Crystal record: Nb4Pt (Fmmm)

Nb4Pt was built from Nb4Ni (Fmmm; itself a constructed crystal) by replacing Ni by Pt.

How was it computed?
Structure relaxed by r2SCAN in a DFT program. Relaxed separately: the hybrid HSE06, PBEsol and the machine-learned potential PET-OMat-S.

Computing times, on virtual CPUs of a shared AMD EPYC server
Method | k-points | One run
r2SCAN | 15×15×15 | 3.2 min on 1 CPU
PBEsol | 15×15×15 | 2 min on 1 CPU
r2SCAN+rVV10 | 15×15×15 | 59 s on 2 CPUs
HSE06 | 12×12×12 | 44 s on 16 CPUs
PET-OMat-S | n/a | under 1 s on 1 CPU
One run is the wall time to compute the 5-atom cell from scratch, at fixed geometry with those k-points, plus any analysis of its bands, orbitals and charges, which differs between methods.

HSE06 tends to make a metal's bands too wide and its moments too large, so a GGA is often nearer to measurement. The density of states is a broadened average over interpolated bands, and can be 20% or more from the value at the Fermi level itself.

Where are the atoms?
data_Nb4Pt
_symmetry_space_group_name_H-M 'Fmmm'
_symmetry_Int_Tables_number 69
_cell_length_a 3.494
_cell_length_b 4.36
_cell_length_c 22.827
_cell_angle_alpha 90
_cell_angle_beta 90
_cell_angle_gamma 90
loop_
_atom_site_label
_atom_site_fract_x
_atom_site_fract_y
_atom_site_fract_z
Pt1 0 0 0
Nb1 0 0 0.1972
Nb2 0 0 0.4064

What does the calculation predict?
Property | Method and value
Formation energy (eV/atom) | r2SCAN gives −0.247, HSE06 gives −0.274, PBEsol gives −0.226, PET-OMat-S gives −0.215
Volume per atom (Å³) | r2SCAN gives 17.39, HSE06 gives 17.19, PBEsol gives 16.95, PET-OMat-S gives 17.70
Bulk modulus (GPa) | PBEsol gives 203, PET-OMat-S gives 184
Density of states at E_F (states/eV per atom) | r2SCAN gives 1.03, HSE06 gives 0.87, PBEsol gives 1.02
Shear modulus (GPa) | PBEsol gives 59, PET-OMat-S gives 51
Debye temperature from elasticity (K) | PBEsol gives 301, PET-OMat-S gives 282

It has no band gap in r2SCAN, and the states at the Fermi level are mainly Nb d. It has none in HSE06 either.

What is known of its stability?
At 0 K, r2SCAN finds no imaginary vibration at the zone centre.